Relaxed structures: Bi(0001) on VN(001) (rock salt structure)

The metal film is strained to fit the substrate, and the learned potential PET-MAD placed it. DFT then relaxed the substrate's upper half and the film's two nearest planes, with the rest of the film rigid.

The substrate's slab alone (48 N and 48 V atoms), relaxed in r2SCAN+rVV10:
96
Lattice="-8.682 0 0 -2.894 -11.576 0 0 0 30.5348" pbc="T T F"
N -8.671 -8.683 5.5
N -5.777 -8.683 5.5
N -2.883 -8.683 5.5
N -8.671 -5.789 5.5
N -5.777 -5.789 5.5
N -2.883 -5.789 5.5
N -8.671 -2.895 5.5
N -5.777 -2.895 5.5
N -2.883 -2.895 5.5
N -8.671 -0.001 5.5
N -5.777 -0.001 5.5
N -2.883 -0.001 5.5
V -10.115 -10.131 5.735
V -7.221 -10.131 5.735
V -4.327 -10.131 5.735
V -10.115 -7.237 5.735
V -7.221 -7.237 5.735
V -4.327 -7.237 5.735
V -7.221 -4.343 5.735
V -4.327 -4.343 5.735
V -1.433 -4.343 5.735
V -7.221 -1.449 5.735
V -4.327 -1.449 5.735
V -1.433 -1.449 5.735
N -10.129 -10.129 7.63
N -7.235 -10.129 7.63
N -4.341 -10.129 7.63
V -8.682 -8.682 7.63
V -5.788 -8.682 7.63
V -2.894 -8.682 7.63
N -10.129 -7.235 7.63
N -7.235 -7.235 7.63
N -4.341 -7.235 7.63
V -8.682 -5.788 7.63
V -5.788 -5.788 7.63
V -2.894 -5.788 7.63
N -7.235 -4.341 7.63
N -4.341 -4.341 7.63
N -1.447 -4.341 7.63
V -8.682 -2.894 7.63
V -5.788 -2.894 7.63
V -2.894 -2.894 7.63
N -7.235 -1.447 7.63
N -4.341 -1.447 7.63
N -1.447 -1.447 7.63
V -5.788 0 7.63
V -2.894 0 7.63
V 0 0 7.63
N -5.794 -11.569 9.709
N -2.913 -11.46 9.685
N -5.877 -8.745 9.685
N -2.79 -8.659 9.695
N -8.709 -8.6 9.689
N -8.562 -5.778 9.684
N -5.745 -5.839 9.7
N -3.014 -5.796 9.698
N -8.694 -2.995 9.694
N -2.832 -2.929 9.702
N -5.842 -2.807 9.689
N -5.804 -0.113 9.688
V -7.393 -10.154 9.807
V -9.987 -10.132 9.776
V -4.336 -9.973 9.779
V -4.368 -7.381 9.804
V -7.2 -7.275 9.833
V -10.118 -7.058 9.792
V -1.435 -4.52 9.772
V -7.106 -4.345 9.794
V -4.419 -4.273 9.784
V -4.304 -1.535 9.791
V -7.418 -1.428 9.793
V -1.322 -1.436 9.771
V -8.606 -11.556 11.599
V -5.835 -11.569 11.594
V -8.643 -8.741 11.617
V -2.876 -8.65 11.604
V -5.674 -8.64 11.617
V -2.858 -5.858 11.607
V -8.732 -5.804 11.612
V -5.8 -5.689 11.621
V -8.666 -2.925 11.602
V -5.825 -2.882 11.609
V -2.936 -2.826 11.605
V -0.044 -0.102 11.6
N -10.118 -10.153 11.806
N -4.315 -10.136 11.826
N -1.474 -4.352 11.817
N -4.323 -4.32 11.838
N -7.244 -1.438 11.844
N -7.196 -10.107 11.876
N -10.092 -7.267 11.874
N -7.208 -7.226 11.85
N -4.333 -7.203 11.88
N -7.253 -4.339 11.879
N -1.471 -1.468 11.855
N -4.36 -1.442 11.886

The substrate's slab alone (48 N and 48 V atoms), relaxed in r2SCAN+rVV10:
96
Lattice="-8.682 0 0 -2.894 -11.576 0 0 0 30.5348" pbc="T T F"
N -8.671 -8.683 5.5
N -5.777 -8.683 5.5
N -2.883 -8.683 5.5
N -8.671 -5.789 5.5
N -5.777 -5.789 5.5
N -2.883 -5.789 5.5
N -8.671 -2.895 5.5
N -5.777 -2.895 5.5
N -2.883 -2.895 5.5
N -8.671 -0.001 5.5
N -5.777 -0.001 5.5
N -2.883 -0.001 5.5
V -10.115 -10.131 5.735
V -7.221 -10.131 5.735
V -4.327 -10.131 5.735
V -10.115 -7.237 5.735
V -7.221 -7.237 5.735
V -4.327 -7.237 5.735
V -7.221 -4.343 5.735
V -4.327 -4.343 5.735
V -1.433 -4.343 5.735
V -7.221 -1.449 5.735
V -4.327 -1.449 5.735
V -1.433 -1.449 5.735
N -10.129 -10.129 7.63
N -7.235 -10.129 7.63
N -4.341 -10.129 7.63
V -8.682 -8.682 7.63
V -5.788 -8.682 7.63
V -2.894 -8.682 7.63
N -10.129 -7.235 7.63
N -7.235 -7.235 7.63
N -4.341 -7.235 7.63
V -8.682 -5.788 7.63
V -5.788 -5.788 7.63
V -2.894 -5.788 7.63
N -7.235 -4.341 7.63
N -4.341 -4.341 7.63
N -1.447 -4.341 7.63
V -8.682 -2.894 7.63
V -5.788 -2.894 7.63
V -2.894 -2.894 7.63
N -7.235 -1.447 7.63
N -4.341 -1.447 7.63
N -1.447 -1.447 7.63
V -5.788 0 7.63
V -2.894 0 7.63
V 0 0 7.63
N -5.779 -11.573 9.706
N -8.68 -8.681 9.706
N -5.775 -8.682 9.707
N -2.889 -8.682 9.707
N -8.678 -5.791 9.706
N -5.78 -5.784 9.707
N -2.886 -5.787 9.707
N -8.676 -2.9 9.707
N -5.781 -2.892 9.706
N -2.887 -2.889 9.706
N -8.678 -0.002 9.707
N -5.781 0.001 9.707
V -10.135 -10.132 9.8
V -7.224 -10.119 9.81
V -4.322 -10.126 9.794
V -10.134 -7.242 9.803
V -7.22 -7.238 9.81
V -4.327 -7.231 9.794
V -7.227 -4.337 9.809
V -4.324 -4.338 9.801
V -1.448 -4.338 9.796
V -1.431 -1.451 9.795
V -7.239 -1.448 9.805
V -4.328 -1.448 9.809
V -5.795 -11.575 11.626
V -8.677 -8.678 11.628
V -5.795 -8.693 11.629
V -2.89 -8.68 11.629
V -8.678 -5.795 11.626
V -5.8 -5.784 11.629
V -2.891 -5.793 11.628
V -8.663 -2.897 11.629
V -5.791 -2.899 11.629
V -2.909 -2.891 11.628
V -5.785 -0.01 11.628
V -0.001 0 11.629
N -10.126 -10.13 11.873
N -7.236 -10.131 11.879
N -4.339 -10.131 11.874
N -10.127 -7.235 11.879
N -7.231 -7.238 11.881
N -4.342 -7.236 11.87
N -7.234 -4.344 11.885
N -4.34 -4.343 11.876
N -1.446 -4.34 11.866
N -1.446 -1.451 11.868
N -7.233 -1.447 11.881
N -4.34 -1.447 11.881

The strained film alone (36 Bi atoms), relaxed in r2SCAN+rVV10:
36
Lattice="-8.682 0 0 -2.894 -11.576 0 0 0 30.5348" pbc="T T F"
Bi -7.632 -9.557 13.76
Bi -3.291 -9.557 13.76
Bi -9.562 -5.699 13.76
Bi -5.221 -5.699 13.76
Bi -7.15 -1.84 13.76
Bi -2.809 -1.84 13.76
Bi -9.831 -10.865 15.423
Bi -5.49 -10.865 15.423
Bi -7.419 -7.007 15.423
Bi -3.078 -7.007 15.423
Bi -9.348 -3.148 15.423
Bi -5.008 -3.148 15.423
Bi -9.514 -8.361 18.058
Bi -5.173 -8.361 18.058
Bi -7.103 -4.502 18.058
Bi -2.762 -4.502 18.058
Bi -4.691 -0.643 18.058
Bi -0.35 -0.643 18.058
Bi -7.424 -9.647 19.671
Bi -3.083 -9.647 19.671
Bi -9.354 -5.788 19.671
Bi -5.012 -5.788 19.671
Bi -6.942 -1.93 19.671
Bi -2.601 -1.93 19.671
Bi -9.675 -10.933 22.07
Bi -5.334 -10.933 22.07
Bi -7.263 -7.075 22.07
Bi -2.922 -7.075 22.07
Bi -9.193 -3.216 22.07
Bi -4.852 -3.216 22.07
Bi -9.514 -8.361 23.682
Bi -5.173 -8.361 23.682
Bi -7.103 -4.502 23.682
Bi -2.762 -4.502 23.682
Bi -4.691 -0.643 23.682
Bi -0.35 -0.643 23.682
